Relaxed surfaces of ZnTiO3 (Imma)

Miller indices refer to the conventional cell with roughly a = 17.9 Å, b = 6.0 Å, c = 8.4 Å. A slab's termination, or an adsorbate's site, needn't be the most stable one. Unless it was free, the lattice is the bulk crystal's, which may come from another functional.

A (100) slab with H2O added as an adsorbate (2 H, 25 O, 8 Ti and 8 Zn atoms), relaxed in r2SCAN+U with the first 10 atoms held:
43
Lattice="5.9675 0 0 0 8.4371 0 0 0 23.2183" pbc="T T F"
O 1.485 0.087 6.08
O 4.469 8.356 6.083
Ti 2.975 0.004 7.117
Ti 5.962 0.002 7.12
O 3.062 1.94 7.53
O 5.88 1.942 7.524
O 0.075 6.499 7.524
O 2.895 6.502 7.527
Zn 1.488 2.907 7.83
Zn 4.468 5.532 7.832
O 4.475 0.103 8.69
O 1.485 8.333 8.704
Ti 4.474 2.058 8.799
Ti 1.483 6.387 8.785
O 4.472 4.022 8.932
O 1.493 4.424 8.925
Zn 4.483 7.498 10.349
Zn 1.49 0.98 10.384
O 3.158 2.055 10.356
O 5.794 2.059 10.352
Zn 0.015 4.19 10.371
Zn 2.969 4.178 10.368
O 0.163 6.378 10.368
O 2.825 6.38 10.357
O 4.478 4.021 11.795
O 1.5 4.419 11.784
Ti 4.481 2.068 11.938
Ti 1.524 6.369 11.873
O 4.48 0.095 12.026
O 1.484 8.319 12.023
Zn 4.494 5.57 12.841
O 3.053 1.945 13.183
O 5.908 1.928 13.17
Zn 1.493 3.071 13.177
O 2.905 6.495 13.194
O 0.133 6.453 13.251
Ti 0.015 0.015 13.583
Ti 2.99 0.015 13.585
H 0.924 5.261 14.358
O 1.5 0.079 14.639
O 4.484 8.352 14.626
O 1.16 4.378 14.735
H 1.833 4.538 15.404

A (100) slab with NH3 added as an adsorbate (3 H, 1 N, 24 O, 8 Ti and 8 Zn atoms), relaxed in r2SCAN+U with the first 10 atoms held:
44
Lattice="5.9675 0 0 0 8.4371 0 0 0 23.2183" pbc="T T F"
O 1.485 0.087 6.08
O 4.469 8.356 6.083
Ti 2.975 0.004 7.117
Ti 5.962 0.002 7.12
O 3.062 1.94 7.53
O 5.88 1.942 7.524
O 0.075 6.499 7.524
O 2.895 6.502 7.527
Zn 1.488 2.907 7.83
Zn 4.468 5.532 7.832
O 4.474 0.104 8.689
O 1.485 8.334 8.706
Ti 4.474 2.059 8.797
Ti 1.484 6.39 8.79
O 4.47 4.021 8.93
O 1.491 4.423 8.926
Zn 4.473 7.497 10.343
Zn 1.49 0.979 10.388
O 3.157 2.057 10.352
O 5.793 2.058 10.351
Zn 0.014 4.186 10.365
Zn 2.963 4.181 10.365
O 0.157 6.376 10.37
O 2.819 6.378 10.366
O 4.473 4.025 11.789
O 1.494 4.418 11.789
Ti 4.477 2.073 11.929
Ti 1.499 6.357 11.894
O 4.477 0.098 12.023
O 1.484 8.323 12.028
Zn 4.477 5.598 12.791
O 3.052 1.944 13.17
O 5.9 1.941 13.171
Zn 1.495 3.092 13.214
O 0.104 6.476 13.235
O 2.89 6.492 13.209
Ti 0.006 0.024 13.572
Ti 2.978 0.024 13.577
O 1.491 0.1 14.64
H 0.97 5.165 14.605
O 4.476 8.368 14.625
N 1.371 4.267 14.893
H 2.271 4.478 15.31
H 0.789 3.864 15.618

A (100) slab (24 O, 8 Ti and 8 Zn atoms), relaxed in r2SCAN+U with the first 10 atoms held:
40
Lattice="5.9675 0 0 0 8.4371 0 0 0 23.2183" pbc="T T F"
O 1.485 0.087 6.08
O 4.469 8.356 6.083
Ti 2.975 0.004 7.117
Ti 5.962 0.002 7.12
O 3.062 1.94 7.53
O 5.88 1.942 7.524
O 0.075 6.499 7.524
O 2.895 6.502 7.527
Zn 1.488 2.907 7.83
Zn 4.468 5.532 7.832
O 4.473 0.106 8.699
O 1.484 8.334 8.697
Ti 4.473 2.055 8.798
Ti 1.485 6.385 8.794
O 4.469 4.019 8.926
O 1.489 4.421 8.926
Zn 1.489 0.96 10.36
O 3.147 2.066 10.36
O 5.8 2.066 10.36
Zn 2.978 4.219 10.359
Zn 5.963 4.22 10.359
O 0.159 6.374 10.36
O 2.811 6.374 10.359
Zn 4.47 7.481 10.36
O 4.469 4.019 11.792
O 1.489 4.421 11.794
Ti 4.473 2.056 11.927
Ti 1.487 6.384 11.922
O 4.473 0.106 12.022
O 1.485 8.334 12.022
Zn 1.489 2.908 12.889
Zn 4.471 5.532 12.888
O 3.063 1.94 13.193
O 5.882 1.942 13.196
O 0.078 6.499 13.196
O 2.897 6.501 13.191
Ti 2.98 0 13.603
Ti 5.964 0 13.599
O 1.488 0.085 14.638
O 4.472 8.354 14.638
